Relaxed structures from a DFT study of interstitial Ni inside the layer in free-standing monolayer 2H-MoTe2

They can include metastable forms and reference structures, such as a clean host or a free molecule. Learned potentials proposed many of the starting structures, and made any amorphous part.

A slab (Mo36NiTe72, charge -1, net moment 1 μB), relaxed in r2SCAN+rVV10:
109
Lattice="21.2375 0 0 -10.6187 18.3922 0 0 0 20" pbc="T T F"
Te 0.086 2.104 8.132
Te 17.617 2.113 8.134
Te -1.77 5.268 8.122
Te -8.716 17.29 8.118
Te 5.184 17.296 8.119
Te 8.859 17.259 8.133
Te 3.576 2.015 8.236
Te 14.124 2.023 8.231
Te 15.923 5.148 8.236
Te 1.768 5.151 8.237
Te 0.007 8.227 8.247
Te -0.01 14.297 8.249
Te 7.051 14.278 8.227
Te 10.648 14.275 8.229
Te -5.259 17.347 8.242
Te 1.731 17.353 8.245
Te 7.094 2.037 8.251
Te 10.608 2.038 8.25
Te 5.309 5.106 8.254
Te 8.849 5.107 8.263
Te 12.387 5.107 8.259
Te -3.547 8.22 8.255
Te 3.545 8.187 8.252
Te 7.08 8.17 8.262
Te 10.618 8.17 8.262
Te 14.152 8.185 8.254
Te -5.302 11.243 8.255
Te 1.765 11.246 8.253
Te 5.303 11.228 8.25
Te 8.849 11.234 8.262
Te 12.396 11.225 8.252
Te -1.768 11.259 8.252
Te -7.047 14.276 8.256
Te -3.523 14.294 8.25
Te 3.513 14.278 8.251
Te -1.766 17.357 8.252
Ni 19.468 1.017 9.328
Mo 12.379 3.049 10.04
Mo 1.814 3.087 9.996
Mo 5.325 3.052 10.037
Mo 15.884 3.087 9.997
Mo -1.758 3.342 9.952
Mo 3.54 6.147 10.039
Mo 14.16 6.146 10.042
Mo -3.508 6.158 10.022
Mo -0.043 6.176 10.021
Mo -1.766 9.231 10.047
Mo 1.78 9.215 10.05
Mo 3.536 12.245 10.049
Mo 7.061 12.26 10.041
Mo 10.638 12.256 10.043
Mo -8.824 15.338 10.018
Mo -5.278 15.314 10.045
Mo 1.748 15.315 10.044
Mo 5.284 15.34 10.017
Mo 8.85 15.267 9.995
Mo -10.367 18.273 9.95
Mo -7.059 18.323 10.018
Mo 3.531 18.344 10.017
Mo 6.843 18.266 9.952
Mo -3.519 18.385 10.047
Mo -0.014 18.388 10.048
Mo 8.852 3.059 10.052
Mo 7.075 6.126 10.052
Mo 10.62 6.128 10.054
Mo 5.311 9.198 10.054
Mo 8.849 9.19 10.054
Mo 12.386 9.194 10.056
Mo 15.915 9.212 10.052
Mo 14.164 12.24 10.051
Mo -3.534 12.265 10.055
Mo -0.002 12.267 10.054
Mo -1.766 15.317 10.053
Te -0.017 2.036 11.68
Te 17.731 2.036 11.67
Te 8.858 17.411 11.655
Te 3.53 2.018 11.8
Te 7.079 2.038 11.843
Te 10.621 2.038 11.845
Te 14.173 2.024 11.809
Te 1.748 5.107 11.801
Te 5.295 5.097 11.832
Te 8.847 5.104 11.845
Te 12.399 5.097 11.834
Te 15.946 5.101 11.808
Te -3.541 8.189 11.828
Te 0.004 8.196 11.833
Te 3.54 8.173 11.845
Te 7.078 8.169 11.847
Te 10.617 8.169 11.85
Te 14.158 8.172 11.849
Te 5.31 11.239 11.849
Te 8.848 11.249 11.832
Te -7.072 14.298 11.822
Te 3.537 14.299 11.823
Te 7.079 14.323 11.813
Te 10.619 14.321 11.813
Te -5.289 17.359 11.833
Te -1.766 17.363 11.849
Te 1.76 17.364 11.828
Te -1.769 5.186 11.882
Te -5.305 11.242 11.852
Te 1.769 11.245 11.85
Te 12.388 11.237 11.85
Te -1.767 11.25 11.854
Te -3.531 14.301 11.853
Te -0.001 14.303 11.852
Te -8.785 17.331 11.88
Te 5.254 17.336 11.879

A slab (Mo36NiTe72, charge -1, net moment 3 μB), relaxed in r2SCAN+rVV10:
109
Lattice="21.2375 0 0 -10.6187 18.3922 0 0 0 20" pbc="T T F"
Te -1.766 5.278 8.086
Te -8.701 17.289 8.085
Te 5.168 17.289 8.085
Te 3.564 2.021 8.226
Te 7.093 2.045 8.229
Te 10.612 2.045 8.228
Te 14.141 2.021 8.226
Te 0.042 2.068 8.21
Te 17.663 2.068 8.21
Te 1.762 5.142 8.226
Te 5.307 5.108 8.241
Te 8.853 5.113 8.238
Te 12.398 5.108 8.241
Te 15.943 5.142 8.225
Te -3.544 8.223 8.233
Te 0.012 8.223 8.233
Te 3.548 8.186 8.229
Te 7.084 8.176 8.238
Te 10.621 8.176 8.237
Te 14.157 8.186 8.229
Te -5.297 11.247 8.228
Te 1.765 11.247 8.228
Te 5.307 11.233 8.229
Te 8.853 11.248 8.241
Te 12.398 11.233 8.229
Te -1.766 11.26 8.224
Te -7.039 14.277 8.233
Te -3.52 14.298 8.224
Te -0.012 14.298 8.224
Te 3.506 14.277 8.233
Te 7.05 14.301 8.226
Te 10.654 14.301 8.225
Te 8.852 17.328 8.209
Te -5.261 17.356 8.233
Te -1.766 17.363 8.228
Te 1.729 17.356 8.233
Ni 19.471 1.024 9.568
Mo 7.107 0.004 10.026
Mo 10.598 0.004 10.026
Mo 5.324 3.05 10.022
Mo 1.817 3.093 10
Mo 8.853 3.067 10.029
Mo 12.381 3.05 10.022
Mo 15.888 3.094 10
Mo -1.766 3.439 9.98
Mo 7.081 6.132 10.029
Mo 10.624 6.133 10.029
Mo -3.488 6.171 10.011
Mo -0.045 6.171 10.011
Mo 3.533 6.151 10.022
Mo 14.172 6.151 10.022
Mo -5.319 9.219 10.027
Mo -1.766 9.237 10.025
Mo 1.787 9.218 10.027
Mo 5.313 9.199 10.03
Mo 8.853 9.2 10.03
Mo 12.392 9.198 10.03
Mo -7.065 12.242 10.027
Mo 3.533 12.242 10.027
Mo -3.528 12.268 10.029
Mo -0.004 12.268 10.029
Mo 7.062 12.263 10.022
Mo 10.643 12.264 10.022
Mo -5.272 15.31 10.024
Mo -1.766 15.32 10.029
Mo 1.739 15.309 10.024
Mo 8.853 15.278 10
Mo -8.789 15.352 10.01
Mo 5.255 15.352 10.01
Mo -10.293 18.209 9.979
Mo 6.761 18.209 9.979
Mo -7.067 18.333 10.01
Mo 3.534 18.333 10.01
Te -0.029 2.027 11.658
Te 17.734 2.027 11.657
Te 8.852 17.412 11.656
Te 3.538 2.021 11.798
Te 7.086 2.045 11.825
Te 10.62 2.045 11.825
Te 14.167 2.021 11.798
Te 1.75 5.119 11.798
Te 5.3 5.104 11.81
Te 8.853 5.112 11.822
Te 12.405 5.104 11.81
Te 15.955 5.119 11.799
Te -3.541 8.207 11.809
Te 0.009 8.207 11.809
Te 3.544 8.179 11.825
Te 7.083 8.176 11.822
Te 10.622 8.176 11.823
Te 14.161 8.18 11.825
Te -5.299 11.246 11.828
Te 1.766 11.246 11.827
Te 5.311 11.24 11.825
Te 12.394 11.24 11.825
Te -1.766 11.255 11.831
Te 8.853 11.257 11.809
Te -7.052 14.287 11.808
Te -3.525 14.301 11.831
Te -0.008 14.301 11.831
Te 3.519 14.287 11.809
Te 7.064 14.324 11.798
Te 10.641 14.324 11.799
Te -5.276 17.362 11.809
Te -1.766 17.365 11.827
Te 1.744 17.362 11.809
Te -1.766 5.238 11.915
Te -8.736 17.309 11.915
Te 5.203 17.309 11.915

A slab (Mo36NiTe72, charge -1, net moment 1 μB), relaxed in HSE06:
109
Lattice="21.0747 0 0 -10.5374 18.2512 0 0 0 20" pbc="T T F"
Te -1.758 5.245 8.128
Te -8.633 17.15 8.123
Te 5.131 17.158 8.121
Te 14.011 2.01 8.241
Te 0.092 2.089 8.154
Te 17.479 2.109 8.153
Te 15.796 5.112 8.244
Te 6.992 14.168 8.235
Te 10.568 14.163 8.238
Te 8.801 17.121 8.153
Te 3.553 1.997 8.252
Te 7.041 2.023 8.264
Te 10.523 2.025 8.261
Te 1.752 5.121 8.25
Te 5.265 5.067 8.27
Te 8.778 5.069 8.276
Te 12.29 5.069 8.275
Te 3.517 8.127 8.265
Te 7.023 8.108 8.274
Te 10.534 8.108 8.274
Te 14.041 8.125 8.266
Te -3.523 8.16 8.268
Te 0.006 8.173 8.255
Te 5.259 11.141 8.259
Te 8.779 11.149 8.276
Te 12.301 11.138 8.263
Te -5.262 11.157 8.265
Te -1.757 11.174 8.263
Te 1.749 11.162 8.264
Te -6.991 14.163 8.269
Te -3.495 14.184 8.261
Te -0.012 14.188 8.259
Te 3.481 14.166 8.26
Te -5.211 17.211 8.252
Te -1.753 17.226 8.266
Te 1.712 17.222 8.256
Ni 19.318 1.012 9.332
Mo 6.774 18.114 9.949
Mo 5.288 3.027 10.045
Mo 12.28 3.022 10.046
Mo 1.806 3.072 10.002
Mo 15.753 3.07 10
Mo -1.734 3.338 9.952
Mo -3.489 6.111 10.025
Mo -0.048 6.147 10.025
Mo 3.51 6.106 10.045
Mo 14.054 6.102 10.048
Mo 6.999 12.168 10.044
Mo 10.559 12.163 10.046
Mo 8.78 15.14 9.998
Mo -8.756 15.217 10.022
Mo -5.232 15.196 10.05
Mo 1.731 15.197 10.046
Mo 5.237 15.219 10.018
Mo -10.264 18.129 9.95
Mo -6.993 18.171 10.023
Mo 3.498 18.207 10.019
Mo 10.522 0.001 10.053
Mo 8.784 3.037 10.059
Mo 7.019 6.08 10.059
Mo 10.534 6.084 10.06
Mo 1.764 9.147 10.054
Mo 5.269 9.13 10.058
Mo 8.78 9.12 10.059
Mo 12.289 9.124 10.061
Mo 15.79 9.143 10.057
Mo -1.753 9.163 10.051
Mo 3.507 12.15 10.052
Mo 14.056 12.142 10.056
Mo -3.509 12.171 10.059
Mo -0.004 12.175 10.058
Mo -1.752 15.199 10.058
Mo -3.492 18.246 10.054
Te 17.604 2.018 11.645
Te 8.793 17.281 11.635
Te -0.017 2.02 11.669
Te 3.505 1.998 11.797
Te 7.026 2.023 11.844
Te 10.538 2.024 11.847
Te 14.063 2.009 11.807
Te 1.73 5.076 11.8
Te 5.251 5.059 11.831
Te 8.777 5.067 11.844
Te 12.303 5.059 11.829
Te 15.821 5.062 11.809
Te -3.516 8.127 11.824
Te 0.002 8.141 11.834
Te 3.511 8.115 11.843
Te 7.022 8.108 11.845
Te 10.533 8.109 11.849
Te 14.047 8.112 11.848
Te 1.754 11.161 11.847
Te 5.266 11.155 11.847
Te 8.778 11.166 11.825
Te 12.293 11.151 11.848
Te -7.016 14.186 11.818
Te -0.001 14.194 11.85
Te 3.506 14.189 11.819
Te 7.019 14.215 11.809
Te 10.537 14.211 11.811
Te -5.242 17.222 11.835
Te -1.752 17.23 11.846
Te 1.745 17.232 11.824
Te -1.758 5.156 11.879
Te -5.265 11.156 11.851
Te -1.755 11.166 11.851
Te -3.502 14.19 11.851
Te -8.71 17.193 11.878
Te 5.208 17.202 11.874

A slab (Mo36NiTe72, charge -1, net moment 3 μB), relaxed in HSE06:
109
Lattice="21.0747 0 0 -10.5374 18.2512 0 0 0 20" pbc="T T F"
Te -1.757 5.252 8.091
Te -8.625 17.147 8.09
Te 5.111 17.147 8.091
Te 3.541 2.003 8.236
Te 7.038 2.028 8.245
Te 10.523 2.028 8.245
Te 14.02 2.003 8.236
Te 0.047 2.056 8.22
Te 17.513 2.056 8.221
Te 1.748 5.109 8.236
Te 15.813 5.109 8.235
Te 3.518 8.125 8.245
Te 14.043 8.125 8.245
Te -3.522 8.167 8.247
Te 0.009 8.167 8.246
Te 5.261 11.143 8.245
Te 12.301 11.143 8.245
Te -5.26 11.16 8.245
Te -1.757 11.175 8.241
Te 1.747 11.16 8.245
Te -6.983 14.161 8.247
Te -3.495 14.186 8.241
Te -0.018 14.186 8.241
Te 3.469 14.161 8.247
Te 6.987 14.184 8.237
Te 10.573 14.184 8.236
Te -5.217 17.219 8.246
Te -1.757 17.227 8.245
Te 1.704 17.219 8.247
Te 8.78 17.182 8.221
Te 5.264 5.068 8.26
Te 8.78 5.073 8.256
Te 12.297 5.068 8.26
Te 7.026 8.111 8.256
Te 10.535 8.111 8.256
Te 8.781 11.159 8.26
Ni 19.318 1.015 9.545
Mo 7.05 0.003 10.036
Mo 10.511 0.003 10.037
Mo 5.282 3.022 10.031
Mo 8.781 3.043 10.041
Mo 12.279 3.022 10.031
Mo 1.81 3.074 10.002
Mo 15.75 3.075 10.001
Mo -1.757 3.425 9.974
Mo -3.469 6.131 10.014
Mo -0.046 6.132 10.014
Mo 3.501 6.107 10.031
Mo 7.024 6.085 10.041
Mo 10.536 6.085 10.041
Mo 14.061 6.107 10.031
Mo -5.284 9.148 10.036
Mo 1.77 9.148 10.037
Mo 5.269 9.126 10.041
Mo 8.781 9.126 10.041
Mo 12.292 9.126 10.041
Mo -1.756 9.168 10.033
Mo -7.014 12.145 10.036
Mo 3.501 12.145 10.037
Mo -3.505 12.173 10.039
Mo -0.008 12.173 10.04
Mo 6.999 12.167 10.031
Mo 10.562 12.167 10.031
Mo 8.781 15.147 10.002
Mo -8.719 15.225 10.014
Mo -5.233 15.19 10.033
Mo -1.757 15.201 10.04
Mo 1.719 15.189 10.034
Mo 5.205 15.225 10.015
Mo -10.207 18.061 9.973
Mo 6.694 18.061 9.974
Mo -7.007 18.189 10.014
Mo 3.493 18.19 10.015
Te -0.036 2.008 11.638
Te 17.596 2.009 11.639
Te 8.781 17.278 11.639
Te 3.508 2.002 11.796
Te 7.028 2.027 11.829
Te 10.533 2.028 11.829
Te 14.053 2.003 11.797
Te 1.73 5.08 11.796
Te 5.253 5.062 11.81
Te 8.78 5.071 11.827
Te 12.307 5.062 11.81
Te 15.83 5.08 11.797
Te -3.518 8.145 11.81
Te 0.005 8.145 11.811
Te 3.513 8.116 11.829
Te 7.025 8.112 11.828
Te 10.536 8.112 11.828
Te 14.049 8.116 11.828
Te -5.262 11.158 11.831
Te -1.757 11.168 11.835
Te 1.749 11.158 11.832
Te 5.265 11.151 11.829
Te 8.781 11.171 11.81
Te 12.296 11.152 11.829
Te -7 14.175 11.81
Te -3.502 14.19 11.835
Te -0.012 14.19 11.835
Te 3.486 14.175 11.811
Te 7.004 14.213 11.797
Te 10.558 14.213 11.797
Te -5.238 17.226 11.811
Te -1.757 17.23 11.831
Te 1.724 17.226 11.811
Te -1.757 5.202 11.909
Te -8.668 17.172 11.909
Te 5.154 17.173 11.91

A slab (Mo36NiTe72, charge -2), relaxed in r2SCAN+rVV10:
109
Lattice="21.2375 0 0 -10.6187 18.3922 0 0 0 20" pbc="T T F"
Te 0.08 2.096 8.144
Te 17.616 2.096 8.145
Te -1.77 5.265 8.111
Te -8.716 17.293 8.108
Te 5.177 17.294 8.111
Te 8.848 17.273 8.145
Te 3.57 2.023 8.236
Te 14.128 2.022 8.239
Te 1.768 5.146 8.237
Te 15.93 5.146 8.239
Te -1.77 11.258 8.25
Te -3.524 14.296 8.249
Te -0.015 14.296 8.249
Te 7.047 14.287 8.236
Te 10.651 14.287 8.236
Te -1.769 17.359 8.25
Te 7.09 2.04 8.254
Te 10.608 2.04 8.255
Te 5.307 5.107 8.256
Te 8.849 5.11 8.265
Te 12.39 5.108 8.256
Te -3.546 8.219 8.253
Te 0.007 8.219 8.253
Te 3.543 8.185 8.254
Te 7.08 8.174 8.264
Te 10.618 8.173 8.264
Te 14.155 8.185 8.255
Te -5.301 11.245 8.251
Te 1.762 11.245 8.25
Te 5.302 11.231 8.254
Te 8.849 11.241 8.257
Te 12.396 11.231 8.254
Te -7.045 14.278 8.252
Te 3.506 14.278 8.253
Te -5.268 17.354 8.251
Te 1.728 17.354 8.251
Ni 19.468 1.021 9.341
Mo 1.808 3.087 9.998
Mo 5.319 3.056 10.039
Mo 12.378 3.057 10.04
Mo 15.89 3.088 9.999
Mo -1.773 3.361 9.958
Mo 3.538 6.144 10.039
Mo 14.159 6.144 10.04
Mo -3.492 6.161 10.021
Mo -0.046 6.159 10.02
Mo -5.319 9.219 10.049
Mo -1.77 9.232 10.044
Mo 1.78 9.219 10.048
Mo -7.066 12.243 10.048
Mo 3.526 12.243 10.048
Mo 7.066 12.257 10.04
Mo 10.632 12.258 10.04
Mo -5.279 15.31 10.043
Mo 1.74 15.311 10.044
Mo 8.849 15.279 9.998
Mo -8.804 15.353 10.018
Mo 5.266 15.353 10.019
Mo -10.361 18.248 9.955
Mo -7.078 18.335 10.018
Mo 3.537 18.334 10.02
Mo 6.821 18.252 9.958
Mo -3.516 18.388 10.047
Mo -0.023 18.387 10.048
Mo 8.848 3.063 10.052
Mo 7.072 6.127 10.052
Mo 10.626 6.127 10.052
Mo 5.308 9.197 10.053
Mo 8.849 9.201 10.052
Mo 12.389 9.197 10.053
Mo -3.535 12.265 10.051
Mo -0.004 12.264 10.051
Mo -1.77 15.321 10.051
Te -0.033 2.026 11.665
Te 17.728 2.028 11.67
Te 8.849 17.411 11.661
Te 3.523 2.024 11.803
Te 7.076 2.04 11.841
Te 10.621 2.04 11.841
Te 14.174 2.024 11.804
Te 1.746 5.103 11.804
Te 5.294 5.099 11.832
Te 8.849 5.109 11.841
Te 12.403 5.1 11.834
Te 15.952 5.105 11.804
Te -3.541 8.191 11.824
Te 0.002 8.19 11.823
Te 3.537 8.173 11.842
Te 7.079 8.174 11.842
Te 10.618 8.174 11.843
Te 14.161 8.174 11.842
Te -5.304 11.245 11.849
Te -1.77 11.25 11.849
Te 1.764 11.244 11.849
Te 5.308 11.242 11.842
Te 12.389 11.243 11.842
Te 8.849 11.256 11.832
Te -7.068 14.298 11.821
Te -3.532 14.301 11.849
Te -0.008 14.301 11.849
Te 3.529 14.297 11.822
Te 7.073 14.328 11.806
Te 10.626 14.328 11.805
Te -5.296 17.364 11.822
Te -1.77 17.363 11.849
Te 1.755 17.363 11.824
Te -1.77 5.187 11.892
Te -8.783 17.332 11.889
Te 5.244 17.332 11.89

A slab (Mo36NiTe72, charge -2, net moment 2 μB), relaxed in r2SCAN+rVV10:
109
Lattice="21.2375 0 0 -10.6187 18.3922 0 0 0 20" pbc="T T F"
Te 0.079 2.091 8.145
Te 17.614 2.09 8.15
Te -1.772 5.271 8.109
Te -8.709 17.287 8.107
Te 5.168 17.29 8.112
Te 8.847 17.276 8.148
Te 3.57 2.017 8.236
Te 14.126 2.018 8.242
Te 1.761 5.148 8.236
Te 15.933 5.148 8.242
Te -3.546 8.227 8.249
Te 0.004 8.226 8.248
Te -1.77 11.26 8.247
Te -7.036 14.273 8.248
Te -3.521 14.294 8.247
Te -0.018 14.295 8.248
Te 7.041 14.292 8.24
Te 10.655 14.29 8.238
Te -5.261 17.347 8.247
Te 7.091 2.039 8.251
Te 10.608 2.039 8.254
Te 5.305 5.106 8.256
Te 8.848 5.108 8.264
Te 12.391 5.107 8.259
Te 3.54 8.186 8.251
Te 7.077 8.175 8.263
Te 10.618 8.174 8.264
Te 14.155 8.186 8.254
Te -5.299 11.245 8.252
Te 1.759 11.246 8.252
Te 5.299 11.233 8.252
Te 8.848 11.244 8.258
Te 12.397 11.231 8.253
Te 3.497 14.275 8.25
Te 1.723 17.348 8.251
Te -1.769 17.358 8.252
Ni 19.467 1.021 9.336
Mo 1.812 3.089 9.996
Mo 5.321 3.052 10.037
Mo 12.374 3.054 10.042
Mo 15.884 3.09 10.003
Mo -1.772 3.37 9.957
Mo 3.534 6.148 10.037
Mo 14.16 6.148 10.041
Mo -3.491 6.177 10.02
Mo -0.05 6.175 10.017
Mo -5.318 9.216 10.049
Mo -1.771 9.237 10.044
Mo 1.776 9.216 10.047
Mo -7.066 12.244 10.048
Mo 3.525 12.244 10.048
Mo 7.061 12.256 10.04
Mo 10.635 12.256 10.039
Mo -8.785 15.345 10.018
Mo -5.273 15.305 10.043
Mo 1.733 15.306 10.046
Mo 5.245 15.347 10.021
Mo 8.849 15.277 10
Mo -10.355 18.238 9.955
Mo 6.815 18.24 9.96
Mo -7.065 18.326 10.016
Mo 3.524 18.327 10.022
Mo -3.518 18.388 10.047
Mo -0.022 18.388 10.049
Mo 8.848 3.06 10.052
Mo 7.073 6.128 10.05
Mo 10.621 6.128 10.052
Mo 5.304 9.198 10.051
Mo 8.847 9.201 10.051
Mo 12.391 9.198 10.053
Mo -3.531 12.266 10.052
Mo -0.009 12.266 10.052
Mo -1.77 15.316 10.052
Te -0.035 2.022 11.658
Te 17.732 2.024 11.664
Te 8.85 17.41 11.661
Te 3.524 2.018 11.8
Te 7.076 2.04 11.842
Te 10.619 2.04 11.844
Te 14.172 2.02 11.806
Te 1.741 5.106 11.8
Te 5.291 5.098 11.828
Te 8.846 5.108 11.841
Te 12.402 5.1 11.833
Te 15.955 5.109 11.805
Te -3.54 8.197 11.828
Te 0 8.196 11.826
Te 3.535 8.173 11.842
Te 7.076 8.174 11.841
Te 10.618 8.175 11.842
Te 14.161 8.175 11.844
Te -5.303 11.244 11.848
Te 1.762 11.243 11.848
Te 5.306 11.242 11.843
Te 12.39 11.243 11.843
Te 8.848 11.258 11.831
Te -7.06 14.293 11.826
Te 3.52 14.293 11.829
Te 7.066 14.33 11.804
Te 10.632 14.329 11.803
Te -5.29 17.359 11.825
Te -1.771 17.362 11.848
Te 1.749 17.358 11.829
Te -1.77 5.195 11.89
Te -1.77 11.251 11.853
Te -3.53 14.299 11.853
Te -0.011 14.298 11.854
Te -8.773 17.326 11.888
Te 5.234 17.327 11.893

A slab (Mo36NiTe72, charge -2, net moment 2 μB), relaxed in r2SCAN+rVV10:
109
Lattice="21.2375 0 0 -10.6187 18.3922 0 0 0 20" pbc="T T F"
Te 1.748 5.308 8.106
Te -6.981 14.205 8.136
Te 7.026 14.267 8.142
Te -5.179 17.268 8.11
Te 7.023 1.999 8.227
Te 10.598 2.038 8.206
Te 14.149 2.035 8.221
Te 17.684 2.071 8.205
Te -0.073 2.203 8.229
Te 5.246 5.1 8.218
Te 8.809 5.087 8.219
Te 12.37 5.1 8.208
Te 15.924 5.126 8.219
Te -1.784 5.222 8.182
Te -3.547 8.209 8.193
Te 3.535 8.236 8.202
Te 7.06 8.162 8.203
Te 10.602 8.162 8.213
Te 14.148 8.165 8.204
Te -0.015 8.256 8.207
Te -5.281 11.205 8.196
Te 5.296 11.243 8.2
Te 8.829 11.23 8.216
Te 12.401 11.225 8.217
Te -1.752 11.258 8.19
Te 1.769 11.272 8.191
Te -3.497 14.269 8.222
Te 0.02 14.302 8.192
Te 3.538 14.311 8.219
Te -8.758 17.216 8.22
Te -1.725 17.348 8.198
Te 1.771 17.367 8.196
Te 5.29 17.353 8.18
Te 3.387 1.993 8.301
Te 10.613 14.283 8.258
Te 8.84 17.378 8.306
Mo 17.572 0.038 10
Mo 1.43 0.829 10
Mo 8.814 3.03 10
Mo 5.253 3.055 10
Mo 12.363 3.059 10
Mo 15.918 3.077 10
Mo 19.36 3.241 10
Mo 1.678 3.467 10
Mo 7.032 6.123 10
Mo 10.595 6.114 10
Mo 14.138 6.132 10
Mo -3.54 6.203 10
Mo 0.006 6.228 10
Mo 3.482 6.211 10
Mo -1.79 9.247 10
Mo 5.308 9.213 10
Mo 8.822 9.177 10
Mo 12.387 9.177 10
Mo 15.926 9.186 10
Mo 1.766 9.26 10
Mo -7.014 12.231 10
Mo -3.514 12.223 10
Mo 10.614 12.22 10
Mo 0.009 12.275 10
Mo 3.528 12.259 10
Mo 7.034 12.27 10
Mo -8.65 15.122 10
Mo 8.688 15.208 10
Mo -5.288 15.281 10
Mo -1.722 15.314 10
Mo 1.758 15.333 10
Mo 5.327 15.31 10
Ni 10.658 17.027 10
Mo -6.801 18.158 10
Mo -3.511 18.297 10
Mo 0.013 18.386 10
Mo 3.526 18.356 10
Te 3.387 1.993 11.699
Te 10.613 14.283 11.741
Te 8.84 17.378 11.694
Te 7.023 1.999 11.773
Te 10.598 2.038 11.794
Te 14.149 2.035 11.778
Te 17.684 2.071 11.795
Te -0.073 2.203 11.771
Te 5.246 5.101 11.782
Te 8.809 5.087 11.78
Te 12.37 5.1 11.791
Te 15.924 5.126 11.781
Te -1.784 5.222 11.818
Te -3.547 8.209 11.807
Te 3.535 8.236 11.797
Te 7.06 8.162 11.796
Te 10.602 8.162 11.787
Te 14.148 8.165 11.795
Te -0.015 8.256 11.793
Te -5.281 11.205 11.803
Te 5.296 11.243 11.8
Te 8.829 11.23 11.784
Te 12.401 11.225 11.782
Te -1.752 11.258 11.809
Te 1.769 11.272 11.809
Te -3.497 14.269 11.778
Te 0.02 14.302 11.808
Te 3.538 14.311 11.781
Te -8.758 17.216 11.78
Te -1.725 17.348 11.802
Te 1.771 17.367 11.803
Te 5.29 17.353 11.819
Te 1.748 5.308 11.894
Te -6.981 14.204 11.864
Te 7.026 14.266 11.858
Te -5.179 17.268 11.89

A slab (Mo36NiTe72, charge -2, net moment 2 μB), relaxed in HSE06:
109
Lattice="21.0747 0 0 -10.5374 18.2512 0 0 0 20" pbc="T T F"
Te -1.759 5.251 8.114
Te -8.625 17.145 8.112
Te 5.11 17.146 8.115
Te 3.547 1.998 8.248
Te 0.083 2.077 8.168
Te 17.474 2.076 8.172
Te 1.747 5.115 8.249
Te 6.981 14.179 8.25
Te 10.579 14.178 8.249
Te 8.779 17.138 8.17
Te 7.038 2.023 8.262
Te 10.523 2.023 8.264
Te 14.013 1.999 8.252
Te 5.263 5.067 8.271
Te 8.781 5.069 8.276
Te 12.297 5.067 8.274
Te 15.812 5.114 8.252
Te 3.515 8.125 8.262
Te 7.024 8.111 8.275
Te 10.537 8.111 8.276
Te 14.046 8.124 8.264
Te -3.519 8.172 8.259
Te 0.004 8.173 8.257
Te 5.257 11.143 8.262
Te 12.303 11.143 8.263
Te -5.259 11.159 8.265
Te -1.757 11.176 8.257
Te 1.745 11.159 8.264
Te 8.78 11.158 8.273
Te -6.975 14.159 8.257
Te -3.493 14.183 8.257
Te -0.021 14.183 8.258
Te 3.461 14.16 8.258
Te -5.213 17.211 8.256
Te -1.757 17.224 8.264
Te 1.7 17.211 8.259
Ni 19.317 1.013 9.341
Mo 5.284 3.024 10.043
Mo 12.275 3.024 10.046
Mo 1.807 3.071 10.002
Mo 15.753 3.071 10.006
Mo -1.758 3.369 9.957
Mo -3.465 6.143 10.023
Mo -0.051 6.143 10.021
Mo 3.505 6.106 10.043
Mo 14.055 6.106 10.046
Mo -1.757 9.173 10.049
Mo 7.001 12.161 10.044
Mo 10.559 12.161 10.044
Mo 8.78 15.149 10.003
Mo -8.705 15.221 10.021
Mo -5.228 15.185 10.048
Mo 1.714 15.185 10.049
Mo 5.191 15.221 10.023
Mo -10.255 18.086 9.955
Mo 6.74 18.087 9.958
Mo -6.999 18.177 10.02
Mo 3.484 18.178 10.024
Mo 8.78 3.037 10.057
Mo 7.021 6.082 10.056
Mo 10.539 6.082 10.058
Mo -5.279 9.146 10.054
Mo 1.764 9.146 10.052
Mo 5.263 9.127 10.057
Mo 8.78 9.128 10.057
Mo 12.297 9.127 10.058
Mo -7.012 12.148 10.053
Mo 3.498 12.148 10.053
Mo -3.503 12.173 10.057
Mo -0.011 12.173 10.057
Mo -1.757 15.197 10.057
Mo -3.491 18.248 10.052
Mo -0.024 18.248 10.053
Te -0.039 2.005 11.64
Te 17.6 2.005 11.643
Te 8.781 17.281 11.641
Te 3.499 1.999 11.798
Te 7.023 2.024 11.842
Te 10.535 2.024 11.844
Te 14.061 1.999 11.802
Te 1.724 5.072 11.798
Te 5.249 5.059 11.825
Te 8.779 5.068 11.84
Te 12.309 5.059 11.828
Te 15.836 5.073 11.802
Te -3.513 8.141 11.827
Te -0.001 8.14 11.826
Te 3.508 8.112 11.842
Te 7.022 8.111 11.84
Te 10.537 8.112 11.841
Te 14.052 8.113 11.844
Te -5.262 11.157 11.846
Te 1.748 11.157 11.845
Te 5.265 11.154 11.842
Te 8.78 11.173 11.826
Te 12.296 11.155 11.843
Te -7 14.18 11.826
Te 3.486 14.18 11.827
Te 7.006 14.22 11.8
Te 10.555 14.22 11.799
Te -5.244 17.222 11.825
Te -1.758 17.228 11.846
Te 1.729 17.221 11.828
Te -1.757 5.169 11.887
Te -1.757 11.167 11.852
Te -3.502 14.188 11.852
Te -0.013 14.188 11.852
Te -8.695 17.187 11.886
Te 5.181 17.186 11.888
